Relaxed structures from a DFT study of Al on Ti's site in a stack of amorphous HfO2 between TiN(001) electrodes with 5.2 more O per nm²

They can include metastable forms and reference structures, such as a clean host or a free molecule. Learned potentials proposed many of the starting structures, and made any amorphous part.

A periodic cell (AlHf53N65O118Ti64), relaxed in r2SCAN:
301
Lattice="10.79 0 0 0 10.79 0 0.7237 -0.3621 28.615" pbc="T T T"
Ti 10.061 3.126 0.043
N 2.076 10.207 0.021
Ti 4.321 10.667 0.024
N 3.87 1.908 0.126
N 9.659 5.206 0.077
N 2.983 6.065 0.107
N 7.185 6.876 0.12
Ti 2.47 8.16 0.055
N 8.833 9.363 0.121
N 6.323 0.254 0.205
N 10.441 1.082 0.224
N 7.965 2.719 0.221
N 1.337 3.538 0.187
N 5.521 4.398 0.175
N 0.495 7.709 0.162
N 4.737 8.57 0.169
Ti 6.364 0.269 2.24
N 8.398 0.652 2.234
Ti 10.433 1.036 2.234
N 1.753 1.483 2.182
Ti 3.872 1.902 2.227
N 5.917 2.313 2.217
Ti 7.956 2.717 2.226
N 10.053 3.145 2.191
Ti 1.353 3.543 2.238
N 3.426 3.977 2.172
Ti 5.518 4.37 2.223
N 7.584 4.804 2.189
Ti 9.644 5.234 2.233
N 0.925 5.635 2.187
Ti 2.994 6.056 2.221
N 5.089 6.473 2.183
Ti 7.189 6.881 2.235
N 9.228 7.295 2.191
Ti 0.465 7.738 2.215
N 2.577 8.141 2.163
Ti 4.693 8.56 2.204
N 6.759 8.963 2.189
Ti 8.842 9.381 2.221
Ti 2.104 10.209 2.212
N 4.239 10.62 2.171
N 0.085 9.793 2.251
N 6.318 0.243 4.346
Ti 1.747 1.492 4.312
N 3.835 1.901 4.334
Ti 10.058 3.136 4.303
Ti 3.425 3.966 4.303
N 5.501 4.384 4.327
Ti 7.585 4.799 4.33
N 9.647 5.225 4.335
Ti 0.925 5.627 4.311
N 3.002 6.047 4.311
Ti 5.077 6.454 4.332
N 7.162 6.881 4.311
N 0.51 7.718 4.337
Ti 2.581 8.133 4.317
N 4.659 8.545 4.313
Ti 6.739 8.954 4.334
N 8.811 9.376 4.336
N 2.167 10.211 4.32
Ti 4.235 10.628 4.296
Ti 8.402 0.661 4.393
N 10.467 1.074 4.368
Ti 5.913 2.319 4.36
N 7.984 2.726 4.36
N 1.346 3.563 4.351
Ti 9.24 7.312 4.356
Ti 10.875 9.808 4.384
Ti 6.254 0.238 6.427
N 10.067 3.154 6.405
N 3.437 3.971 6.442
Ti 5.515 4.331 6.424
Ti 2.982 6.011 6.4
N 5.079 6.451 6.437
Ti 7.172 6.883 6.392
Ti 4.656 8.573 6.404
Ti 8.775 9.382 6.431
Ti 2.201 10.235 6.439
N 4.235 10.62 6.445
N 8.376 0.645 6.547
Ti 10.499 1.145 6.508
N 1.758 1.505 6.486
Ti 3.816 1.903 6.455
N 5.909 2.3 6.491
Ti 8.025 2.736 6.507
Ti 1.33 3.557 6.489
N 7.584 4.799 6.474
Ti 9.669 5.183 6.481
N 0.927 5.637 6.471
N 9.232 7.319 6.475
Ti 0.512 7.721 6.451
N 2.583 8.127 6.463
N 6.714 8.95 6.474
N 10.887 9.809 6.511
N 10.528 1.105 8.542
N 3.807 1.917 8.513
N 7.959 2.733 8.526
N 1.491 3.593 8.521
N 5.552 4.345 8.508
N 9.604 5.354 8.457
N 2.982 6.015 8.452
Ti 5.096 6.402 8.518
N 7.161 6.868 8.461
N 4.62 8.515 8.519
N 2.18 10.232 8.505
N 6.27 0.199 8.596
Ti 8.213 0.457 8.632
N 0.529 7.761 8.554
Ti 2.633 8.078 8.627
N 8.73 9.369 8.567
Ti 7.684 4.849 8.703
Ti 0.907 5.546 8.747
Ti 9.196 7.365 8.66
Ti 10.994 9.861 8.677
Ti 1.768 1.622 8.849
Ti 5.899 2.329 8.831
Ti 6.602 8.851 8.809
Ti 3.453 4.002 8.873
Ti 4.192 -0.098 9.021
Al 9.547 2.41 9.583
O 5.04 6.135 10.35
O 8.689 1.046 10.446
O 0.676 5.801 10.497
O 2.657 7.966 10.502
O 11.042 9.832 10.539
O 5.703 2.426 10.616
O 7.642 4.924 10.579
O 9.328 7.384 10.572
O 6.372 8.509 10.623
O 4.12 0.223 10.714
O 1.833 1.514 10.722
O 3.705 3.856 10.665
O 9.993 3.447 10.819
Hf 5.782 4.433 11.335
Hf 0.645 7.863 11.28
Hf 9.653 5.223 11.639
Hf 4.396 7.605 11.604
Hf 7.966 8.431 11.936
Hf 3.739 2.051 11.965
Hf 0.996 0.217 12.108
O 7.4 10.418 12.33
Hf 8.441 1.375 12.443
O 7.296 2.957 12.559
O 1.615 9.139 12.644
O 5.52 6.112 12.717
O 10.942 6.587 12.709
O 9.755 8.914 12.702
O 8.31 6.511 12.844
O 3.016 6.82 12.88
O 10.431 1.397 12.989
O 2.391 3.47 13.034
O 4.847 3.661 13.036
O 4.54 9.037 12.962
O 2.552 0.867 13.178
O 9.993 4.293 13.346
O 4.987 1.168 13.566
O 6.987 8.325 13.733
Hf 3.385 5.146 13.922
Hf 6.12 10.159 14.002
Hf 0.682 3.312 14.146
Hf 9.784 7.448 14.15
Hf 2.847 8.631 14.248
O 7.538 1.093 14.433
Hf 6.301 2.798 14.414
Hf 6.656 6.339 14.433
O 7.38 4.492 14.723
O 1.648 4.951 15.001
O 0.832 7.822 14.975
Hf 3.34 0.96 15.201
O 4.918 5.268 15.24
O 4.419 9.875 15.242
O 1.905 10.137 15.26
O 3.225 7.066 15.521
O 9.281 8.892 15.505
O 1.737 2.125 15.598
O 8.555 6.494 15.563
O 10.125 0.669 15.858
O 4.791 2.41 15.866
O 10.191 3.31 15.853
O 6.864 9.959 15.99
O 6.198 7.36 16.196
Hf 11.024 9.573 16.289
O 7.409 2.71 16.423
Hf 8.729 4.529 16.35
Hf 8.232 0.732 16.517
Hf 1.402 6.504 16.541
Hf 7.919 8.225 17.049
Hf 4.587 6.412 17.09
O 3.572 0.439 17.202
Hf 11.186 2.009 17.16
O 10.505 5.542 17.155
Hf 5.116 9.833 17.297
O 0.652 8.055 17.541
Hf 5.705 2.76 17.683
O 4.057 8.26 17.748
O 9.015 9.902 17.747
O 5.801 4.768 17.839
O 0.809 0.072 17.853
O 6.475 0.793 17.901
O 2.756 5.817 17.884
O 9.377 1.67 18.14
O 8.447 4.326 18.321
O 8.206 6.697 18.306
O 6.542 8.883 18.496
O 1.77 2.231 18.631
Hf 2.664 0.417 19.039
Hf 9.984 5.894 19.082
O 4.549 2.057 19.222
O 10.713 3.938 19.42
O 4.948 6.468 19.379
O 4.578 10.257 19.444
Hf 10.099 10.499 19.417
O 6.847 2.852 19.625
Hf 6.897 5.483 19.584
Hf 8.91 2.862 19.848
O 9.693 8.392 19.872
Hf 6.307 0.671 19.974
Hf 2.938 6.115 20.006
O 0.938 6.547 19.995
O 1.328 9.912 19.985
O 2.965 4.117 20.139
Hf 5.269 8.365 20.232
O 8.335 0.671 20.337
O 10.611 1.52 20.482
Hf 1.3 2.964 20.616
O 8.698 5.073 20.616
O 7.158 7.294 20.588
O 3.078 8.024 20.779
O 2.689 1.342 20.861
Hf 4.476 3.043 21.013
Hf 0.791 8.324 21.074
O 5.682 4.652 21.325
O 6.446 9.762 21.255
Hf 8.502 8.478 21.602
O 10.171 9.909 21.581
O 5.554 1.448 21.736
O 8.922 2.891 21.96
O 0.598 4.317 22.03
O 3.001 5.915 22.137
O 9.893 7.148 22.129
O 5.235 7.422 22.148
Hf 9.587 0.972 22.356
O 3.9 9.995 22.417
O 3.029 3.002 22.545
Hf 9.446 4.992 22.647
Hf 2.738 0.815 22.865
O 0.714 1.416 22.994
O 1.416 8.372 23.018
O 8.147 10.317 22.957
Hf 5.835 -0.144 23.134
Hf 5.88 5.62 23.15
Hf 3.489 7.862 23.06
O 7.742 5.987 23.185
Hf 2.018 4.736 23.455
O 4.244 1.167 24.199
O 10.891 5.741 24.183
O 6.424 3.78 24.251
O 6.838 1.136 24.398
O 9.301 3.883 24.408
O 3.943 4.513 24.4
O 9.452 1.18 24.529
O 6.558 9.214 24.451
O 1.867 -0.036 24.566
O 2.413 6.609 24.608
O 4.966 6.803 24.566
O 9.643 8.828 24.595
Hf 11.22 7.717 24.737
O 4.002 9.07 24.693
O 1.226 3.361 24.846
Hf 4.879 2.834 25.101
Hf 8.303 10.172 25.117
Hf 11.408 1.472 25.203
Hf 7.93 2.629 25.242
Hf 10.496 4.615 25.947
Hf 5.57 8.273 25.941
Hf 3.664 5.777 26.063
Hf 2.937 9.927 26.107
O 1.213 8.828 26.354
O 6.234 2.526 26.568
O 10.161 6.666 26.564
O 10.214 -0.221 26.74
O 2.246 1.048 26.744
O 8.071 0.979 26.738
O 8.477 4.215 26.727
O 7.493 8.808 26.726
O 10.624 2.67 26.79
O 4.024 3.778 26.76
O 1.684 5.248 26.753
O 5.675 6.252 26.795
O 3.578 7.797 26.818
O 4.93 10.145 26.79
Ti 11.332 9.549 28.035
Ti 9.109 0.383 28.216
Ti 6.709 1.904 28.235
Ti 9.988 6.875 28.363
Ti 8.271 4.432 28.514
Ti 7.516 8.607 28.55
Ti 2.436 1.143 28.583
Ti 4.169 3.573 28.6
Ti 1.665 5.238 28.591
Ti 5.861 6.112 28.588

A periodic cell (AlHf53N65O118Ti64), relaxed in r2SCAN:
301
Lattice="10.79 0 0 0 10.79 0 0.7237 -0.3621 28.615" pbc="T T T"
Ti 10.067 3.119 0.046
N 2.081 10.203 0.02
Ti 4.327 10.663 0.026
N 3.876 1.9 0.121
N 9.664 5.2 0.069
N 2.99 6.061 0.099
N 7.192 6.871 0.118
Ti 2.476 8.15 0.054
N 8.84 9.358 0.118
N 6.33 0.247 0.202
N 10.45 1.075 0.218
N 7.971 2.713 0.214
N 1.344 3.53 0.185
N 5.527 4.392 0.172
N 0.502 7.702 0.158
N 4.746 8.562 0.165
Ti 6.373 0.256 2.237
N 8.405 0.645 2.226
Ti 10.437 1.028 2.229
N 1.761 1.475 2.185
Ti 3.877 1.899 2.225
N 5.924 2.305 2.209
Ti 7.96 2.706 2.215
N 10.058 3.136 2.184
Ti 1.36 3.538 2.232
N 3.432 3.971 2.167
Ti 5.525 4.369 2.216
N 7.59 4.796 2.186
Ti 9.648 5.226 2.228
N 0.931 5.626 2.182
Ti 3.002 6.046 2.216
N 5.098 6.466 2.181
Ti 7.194 6.88 2.232
N 9.234 7.289 2.188
Ti 0.475 7.729 2.213
N 2.585 8.133 2.159
Ti 4.698 8.547 2.201
N 6.767 8.956 2.19
Ti 8.853 9.373 2.215
N 0.092 9.784 2.245
Ti 2.111 10.2 2.209
N 4.246 10.612 2.168
N 6.328 0.237 4.348
Ti 1.752 1.478 4.332
N 3.844 1.892 4.321
Ti 5.917 2.313 4.348
Ti 10.061 3.136 4.288
N 1.352 3.555 4.34
Ti 3.432 3.961 4.294
N 5.508 4.377 4.325
Ti 7.592 4.793 4.324
N 9.652 5.218 4.334
Ti 0.927 5.619 4.308
N 3.011 6.038 4.309
Ti 5.092 6.447 4.331
N 7.171 6.873 4.315
N 0.516 7.706 4.335
Ti 2.593 8.123 4.314
N 4.673 8.538 4.311
Ti 6.754 8.948 4.336
N 8.819 9.37 4.338
N 2.175 10.196 4.307
Ti 4.253 10.618 4.29
Ti 8.406 0.657 4.385
N 10.474 1.064 4.351
N 7.987 2.721 4.351
Ti 9.242 7.299 4.351
Ti 10.879 9.788 4.378
Ti 6.282 0.236 6.442
Ti 3.847 1.897 6.416
N 10.066 3.143 6.386
N 3.443 3.959 6.429
Ti 5.521 4.33 6.433
Ti 3 5.998 6.409
N 5.093 6.444 6.44
Ti 7.182 6.88 6.407
Ti 0.517 7.694 6.447
Ti 4.679 8.569 6.408
Ti 2.217 10.2 6.415
N 4.252 10.61 6.433
N 8.39 0.656 6.542
Ti 10.469 1.136 6.486
N 1.767 1.486 6.494
N 5.907 2.293 6.467
Ti 8.016 2.719 6.524
Ti 1.329 3.557 6.485
N 7.59 4.79 6.475
Ti 9.666 5.162 6.486
N 0.931 5.623 6.466
N 9.235 7.317 6.473
N 2.598 8.11 6.455
N 6.731 8.956 6.49
Ti 8.783 9.396 6.454
N 10.899 9.785 6.494
N 9.601 5.366 8.446
N 2.99 5.992 8.441
N 10.512 1.039 8.468
N 3.812 1.901 8.486
N 7.843 2.703 8.489
N 1.49 3.567 8.504
N 5.553 4.343 8.506
Ti 5.144 6.394 8.52
N 7.169 6.873 8.459
N 0.547 7.731 8.543
N 4.649 8.521 8.518
N 2.208 10.205 8.487
N 6.306 0.224 8.627
Ti 1.822 1.508 8.6
Ti 2.661 8.09 8.601
N 8.767 9.399 8.565
Ti 8.346 0.631 8.678
Ti 7.733 4.718 8.724
Ti 0.913 5.53 8.724
Ti 9.164 7.353 8.659
Ti 10.957 9.79 8.653
Ti 5.892 2.29 8.834
Ti 6.627 8.931 8.8
Ti 3.428 3.975 8.873
Ti 4.173 -0.089 9.049
Al 10.374 2.039 10.083
O 5.027 6.109 10.347
O 8.928 1.015 10.537
O 0.697 5.781 10.488
O 2.708 7.945 10.484
O 0.28 9.752 10.515
O 1.245 1.479 10.613
O 5.709 2.423 10.635
O 7.636 4.932 10.589
O 9.34 7.395 10.573
O 6.385 8.534 10.625
O 3.931 0.353 10.72
O 3.667 3.8 10.661
O 9.942 3.513 10.753
Hf 0.712 7.818 11.224
Hf 5.795 4.421 11.328
Hf 9.648 5.251 11.611
Hf 4.441 7.596 11.6
Hf 7.989 8.489 11.922
Hf 3.744 2.095 12.043
Hf 0.876 0.118 12.178
O 7.342 10.476 12.311
Hf 8.386 1.415 12.482
O 7.255 3.006 12.587
O 1.638 9.08 12.634
O 5.578 6.137 12.7
O 10.937 6.625 12.694
O 9.758 9.038 12.724
O 8.329 6.575 12.84
O 3.046 6.806 12.87
O 10.37 1.421 13.036
O 4.831 3.699 13.048
O 4.54 9.049 12.954
O 2.464 0.893 13.112
O 2.379 3.48 13.059
O 9.992 4.307 13.315
O 4.928 1.204 13.588
O 7.006 8.373 13.726
Hf 3.361 5.163 13.964
Hf 6.099 10.174 14.005
Hf 0.645 3.315 14.147
Hf 9.796 7.502 14.134
Hf 2.852 8.613 14.237
Hf 6.689 6.366 14.412
O 7.487 1.127 14.451
Hf 6.269 2.865 14.455
O 7.41 4.521 14.732
O 1.614 4.953 15.02
O 0.838 7.828 14.983
Hf 3.301 0.962 15.2
O 4.949 5.242 15.232
O 4.398 9.883 15.232
O 1.88 10.147 15.21
O 3.226 7.012 15.484
O 9.284 8.924 15.514
O 1.709 2.126 15.603
O 8.586 6.527 15.553
O 10.105 0.69 15.871
O 4.761 2.418 15.885
O 10.169 3.337 15.859
O 6.848 9.968 15.991
O 6.204 7.359 16.176
Hf 11.023 9.594 16.293
O 7.384 2.739 16.437
Hf 8.725 4.569 16.376
Hf 8.211 0.751 16.526
Hf 1.39 6.51 16.557
Hf 7.912 8.238 17.048
Hf 4.591 6.408 17.074
O 3.543 0.436 17.191
Hf 11.162 2.033 17.174
O 10.502 5.557 17.189
Hf 5.098 9.834 17.294
O 0.664 8.082 17.54
Hf 5.685 2.764 17.696
O 4.03 8.258 17.678
O 8.992 9.914 17.761
O 0.792 0.091 17.857
O 6.463 0.801 17.905
O 5.787 4.772 17.851
O 2.76 5.817 17.879
O 9.354 1.686 18.144
O 8.431 4.333 18.342
O 8.193 6.697 18.294
O 6.517 8.876 18.488
O 1.76 2.242 18.633
Hf 2.651 0.425 19.04
Hf 9.967 5.907 19.113
O 4.531 2.046 19.229
O 10.698 3.94 19.432
O 4.941 6.491 19.37
O 4.562 10.248 19.434
Hf 10.088 10.498 19.422
O 6.824 2.855 19.641
Hf 6.883 5.487 19.591
Hf 8.894 2.866 19.859
O 9.692 8.374 19.871
Hf 6.294 0.671 19.98
Hf 2.939 6.114 20.004
O 0.942 6.548 19.989
O 1.321 9.913 19.981
O 2.96 4.116 20.14
O 8.323 0.676 20.34
Hf 5.264 8.371 20.251
O 10.601 1.519 20.48
Hf 1.29 2.966 20.62
O 8.682 5.076 20.631
O 7.155 7.299 20.589
O 3.075 8.024 20.777
O 2.674 1.342 20.863
Hf 4.471 3.045 21.017
Hf 0.794 8.323 21.072
O 5.671 4.662 21.325
O 6.44 9.769 21.258
Hf 8.504 8.467 21.615
O 10.161 9.903 21.574
O 5.54 1.446 21.741
O 8.918 2.889 21.968
O 0.595 4.318 22.034
O 2.998 5.915 22.135
O 9.898 7.137 22.124
O 5.233 7.424 22.153
Hf 9.582 0.969 22.357
O 3.894 9.994 22.412
O 3.03 3.001 22.547
Hf 9.445 4.99 22.658
Hf 2.736 0.814 22.865
O 0.71 1.41 22.99
O 1.413 8.368 23.018
O 8.148 10.311 22.959
Hf 5.827 -0.148 23.145
Hf 3.484 7.859 23.064
Hf 5.88 5.618 23.159
O 7.742 5.998 23.189
Hf 2.018 4.736 23.459
O 4.242 1.161 24.203
O 10.894 5.737 24.186
O 6.427 3.781 24.251
O 6.835 1.138 24.394
O 9.304 3.881 24.411
O 3.947 4.512 24.398
O 9.451 1.176 24.527
O 6.562 9.21 24.451
O 1.867 -0.04 24.564
O 2.415 6.608 24.609
O 4.967 6.802 24.566
O 9.645 8.821 24.589
Hf 11.222 7.712 24.746
O 4.012 9.073 24.687
O 1.229 3.355 24.841
Hf 4.882 2.831 25.101
Hf 8.307 10.165 25.117
Hf 11.408 1.468 25.203
Hf 7.933 2.625 25.245
Hf 5.576 8.269 25.946
Hf 10.501 4.61 25.954
Hf 3.669 5.772 26.066
Hf 2.944 9.923 26.104
O 1.22 8.825 26.353
O 6.238 2.521 26.566
O 10.168 6.665 26.563
O 10.219 -0.226 26.735
O 2.255 1.046 26.739
O 8.073 0.972 26.733
O 8.48 4.21 26.725
O 1.689 5.241 26.75
O 7.5 8.802 26.723
O 10.628 2.663 26.787
O 4.029 3.773 26.756
O 5.682 6.246 26.79
O 3.584 7.795 26.814
O 4.935 10.14 26.789
Ti 11.338 9.545 28.036
Ti 9.113 0.377 28.212
Ti 6.712 1.898 28.236
Ti 9.994 6.87 28.365
Ti 8.278 4.428 28.514
Ti 7.523 8.601 28.548
Ti 2.444 1.137 28.573
Ti 4.174 3.567 28.602
Ti 1.669 5.233 28.589
Ti 5.87 6.107 28.585

A periodic cell (AlHf53N65O118Ti64), relaxed in r2SCAN:
301
Lattice="10.79 0 0 0 10.79 0 0.7237 -0.3621 28.615" pbc="T T T"
Ti 10.067 3.131 0.041
N 2.084 10.213 0.024
Ti 4.325 10.67 0.025
N 3.877 1.912 0.126
N 9.663 5.211 0.083
N 2.987 6.071 0.111
N 7.189 6.881 0.123
Ti 2.474 8.162 0.058
N 8.839 9.37 0.117
N 6.328 0.258 0.202
N 10.449 1.09 0.223
N 7.971 2.726 0.221
N 1.343 3.543 0.193
N 5.526 4.402 0.176
N 0.5 7.712 0.161
N 4.744 8.575 0.169
Ti 6.37 0.273 2.235
N 8.404 0.657 2.217
Ti 10.438 1.037 2.235
N 1.761 1.487 2.183
Ti 3.883 1.912 2.227
N 5.922 2.319 2.216
Ti 7.959 2.72 2.228
N 10.059 3.15 2.198
Ti 1.36 3.546 2.248
N 3.432 3.983 2.175
Ti 5.521 4.38 2.227
N 7.587 4.811 2.193
Ti 9.648 5.24 2.243
N 0.931 5.64 2.19
Ti 2.998 6.056 2.224
N 5.094 6.48 2.187
Ti 7.197 6.891 2.235
N 9.233 7.302 2.191
Ti 0.47 7.745 2.22
N 2.584 8.147 2.165
Ti 4.702 8.562 2.207
N 6.766 8.968 2.19
Ti 8.848 9.384 2.219
N 0.092 9.797 2.245
Ti 2.112 10.218 2.211
N 4.248 10.626 2.174
Ti 1.76 1.489 4.314
N 3.841 1.906 4.336
Ti 10.06 3.142 4.319
N 1.35 3.567 4.349
Ti 3.429 3.972 4.309
N 5.503 4.39 4.332
Ti 7.583 4.804 4.333
N 9.651 5.229 4.333
Ti 0.929 5.638 4.317
N 3.009 6.055 4.315
Ti 5.086 6.47 4.337
N 7.166 6.89 4.317
N 0.516 7.723 4.336
Ti 2.594 8.144 4.318
N 4.669 8.554 4.32
Ti 6.745 8.973 4.337
N 8.818 9.384 4.34
N 2.175 10.214 4.321
Ti 4.247 10.632 4.298
N 6.33 0.25 4.354
Ti 8.405 0.667 4.368
N 10.475 1.078 4.356
Ti 5.922 2.316 4.358
N 7.988 2.733 4.352
Ti 9.24 7.31 4.356
Ti 10.883 9.809 4.38
Ti 5.507 4.345 6.428
Ti 2.988 6.021 6.408
N 5.085 6.464 6.444
Ti 7.179 6.898 6.408
Ti 0.514 7.729 6.443
Ti 4.669 8.589 6.418
Ti 2.204 10.244 6.443
N 4.252 10.63 6.445
Ti 6.298 0.255 6.475
N 8.4 0.667 6.5
Ti 10.488 1.118 6.48
N 1.765 1.503 6.479
Ti 3.829 1.904 6.465
N 5.915 2.31 6.497
Ti 8.007 2.72 6.483
N 10.068 3.153 6.464
Ti 1.348 3.554 6.458
N 3.427 3.972 6.465
N 7.579 4.808 6.467
Ti 9.666 5.196 6.452
N 0.931 5.642 6.466
N 9.238 7.317 6.491
N 2.592 8.138 6.467
N 6.731 8.969 6.492
Ti 8.786 9.41 6.454
N 10.895 9.81 6.508
N 10.51 1.143 8.526
N 3.809 1.919 8.51
N 8.007 2.75 8.505
N 1.337 3.563 8.55
N 5.545 4.357 8.513
N 9.63 5.215 8.475
N 2.988 6.016 8.453
Ti 5.095 6.42 8.532
N 7.173 6.883 8.456
N 0.531 7.754 8.544
N 4.641 8.542 8.522
N 2.194 10.24 8.506
N 6.315 0.243 8.582
Ti 2.635 8.132 8.635
N 8.784 9.392 8.557
Ti 7.635 4.829 8.698
Ti 0.942 5.611 8.73
Ti 9.196 7.359 8.67
Ti 10.929 9.837 8.679
Ti 8.393 0.647 8.818
Ti 5.925 2.314 8.82
Ti 6.659 8.923 8.801
Ti 1.757 1.532 8.853
Ti 3.418 3.977 8.868
Ti 4.221 -0.088 9.021
Al 10.031 3.104 8.966
O 5.058 6.152 10.357
O 8.608 0.831 10.539
O 0.676 5.784 10.488
O 2.651 7.969 10.5
O 11.052 9.802 10.532
O 5.693 2.428 10.603
O 3.687 3.854 10.647
O 7.621 4.934 10.571
O 9.33 7.362 10.562
O 6.414 8.553 10.605
O 4.142 0.221 10.716
O 1.847 1.484 10.718
O 9.915 3.39 10.671
Hf 5.781 4.416 11.339
Hf 0.635 7.829 11.312
Hf 9.636 5.146 11.583
Hf 4.381 7.601 11.613
Hf 7.968 8.441 11.948
Hf 3.73 2.034 11.965
Hf 0.983 0.2 12.097
Hf 8.454 1.437 12.439
O 7.439 10.418 12.418
O 7.254 2.995 12.542
O 1.615 9.127 12.65
O 5.487 6.098 12.731
O 10.929 6.518 12.714
O 9.787 8.867 12.687
O 8.301 6.497 12.839
O 2.992 6.814 12.866
O 10.437 1.38 12.991
O 2.377 3.465 13.024
O 4.819 3.65 13.03
O 4.534 9.033 12.963
O 2.541 0.854 13.174
O 9.962 4.169 13.252
O 4.976 1.161 13.568
O 6.966 8.309 13.727
Hf 3.375 5.144 13.921
Hf 6.123 10.162 14.005
Hf 0.675 3.29 14.132
Hf 9.785 7.409 14.142
Hf 2.839 8.622 14.253
O 7.532 1.142 14.442
Hf 6.274 2.815 14.418
Hf 6.657 6.326 14.421
O 7.391 4.482 14.723
O 1.621 4.942 14.989
O 0.832 7.806 14.972
Hf 3.331 0.945 15.197
O 4.919 5.228 15.239
O 4.406 9.865 15.244
O 1.893 10.125 15.262
O 3.224 7.026 15.498
O 9.274 8.871 15.49
O 1.724 2.111 15.586
O 8.559 6.476 15.565
O 10.174 3.309 15.839
O 10.11 0.661 15.855
O 4.775 2.398 15.869
O 6.861 9.963 15.984
O 6.197 7.343 16.186
Hf 11.007 9.56 16.284
O 7.39 2.721 16.447
Hf 8.716 4.521 16.366
Hf 8.218 0.744 16.514
Hf 1.392 6.486 16.54
Hf 7.913 8.22 17.039
Hf 11.175 2.001 17.147
Hf 4.583 6.398 17.08
O 3.561 0.433 17.203
O 10.504 5.523 17.166
Hf 5.104 9.825 17.294
O 0.633 8.038 17.535
Hf 5.685 2.753 17.686
O 4.043 8.249 17.718
O 9.008 9.896 17.739
O 0.798 0.067 17.848
O 5.788 4.761 17.848
O 6.464 0.789 17.901
O 2.752 5.808 17.883
O 9.368 1.674 18.136
O 8.432 4.327 18.339
O 8.201 6.697 18.302
O 6.53 8.874 18.488
O 1.756 2.231 18.622
Hf 2.656 0.419 19.038
Hf 9.976 5.9 19.086
O 4.534 2.045 19.228
O 10.699 3.94 19.43
O 4.941 6.472 19.377
O 4.568 10.246 19.442
Hf 10.092 10.494 19.41
O 6.831 2.843 19.636
Hf 6.891 5.483 19.587
Hf 8.898 2.858 19.851
O 9.691 8.385 19.87
Hf 6.297 0.666 19.975
Hf 2.935 6.113 20.004
O 0.936 6.545 19.998
O 1.324 9.908 19.979
O 2.961 4.113 20.146
Hf 5.266 8.363 20.235
O 8.327 0.664 20.331
O 10.603 1.516 20.479
Hf 1.288 2.966 20.605
O 8.691 5.077 20.625
O 7.154 7.294 20.588
O 3.075 8.021 20.78
O 2.674 1.345 20.863
Hf 4.476 3.04 21.016
Hf 0.79 8.324 21.073
O 5.678 4.654 21.325
O 6.441 9.76 21.258
Hf 8.5 8.479 21.602
O 10.168 9.907 21.576
O 5.544 1.441 21.741
O 8.918 2.887 21.962
O 0.599 4.31 22.034
O 3.001 5.914 22.139
O 9.888 7.148 22.133
O 5.233 7.423 22.152
Hf 9.587 0.969 22.354
O 3.892 9.995 22.416
O 3.049 2.996 22.562
Hf 9.445 4.994 22.647
Hf 2.737 0.819 22.865
O 0.712 1.413 22.996
O 1.413 8.371 23.019
O 8.15 10.312 22.956
Hf 5.827 -0.151 23.138
Hf 3.485 7.862 23.06
Hf 5.877 5.621 23.151
O 7.74 5.985 23.191
Hf 2.018 4.734 23.457
O 4.244 1.155 24.211
O 6.417 3.774 24.246
O 10.894 5.741 24.183
O 6.84 1.128 24.398
O 9.299 3.885 24.409
O 3.941 4.518 24.407
O 6.562 9.208 24.45
O 9.45 1.182 24.529
O 1.867 -0.036 24.568
O 2.413 6.613 24.611
O 4.968 6.804 24.569
O 9.647 8.833 24.601
Hf 11.221 7.719 24.74
O 4.009 9.073 24.691
O 1.224 3.36 24.848
Hf 4.87 2.834 25.099
Hf 8.302 10.174 25.115
Hf 11.405 1.468 25.205
Hf 7.924 2.629 25.236
Hf 10.497 4.615 25.945
Hf 5.574 8.274 25.943
Hf 3.666 5.782 26.066
Hf 2.943 9.931 26.105
O 1.217 8.832 26.356
O 6.231 2.527 26.562
O 10.165 6.666 26.565
O 10.224 -0.207 26.74
O 8.074 0.989 26.741
O 2.254 1.052 26.745
O 8.479 4.215 26.728
O 7.497 8.812 26.726
O 10.632 2.674 26.796
O 4.026 3.781 26.763
O 1.686 5.249 26.757
O 5.679 6.253 26.797
O 3.581 7.802 26.82
O 4.935 10.147 26.79
Ti 11.338 9.555 28.036
Ti 9.116 0.391 28.218
Ti 6.714 1.909 28.23
Ti 9.996 6.879 28.364
Ti 8.276 4.435 28.514
Ti 7.522 8.614 28.549
Ti 2.442 1.15 28.582
Ti 4.174 3.579 28.601
Ti 1.667 5.242 28.592
Ti 5.869 6.119 28.591
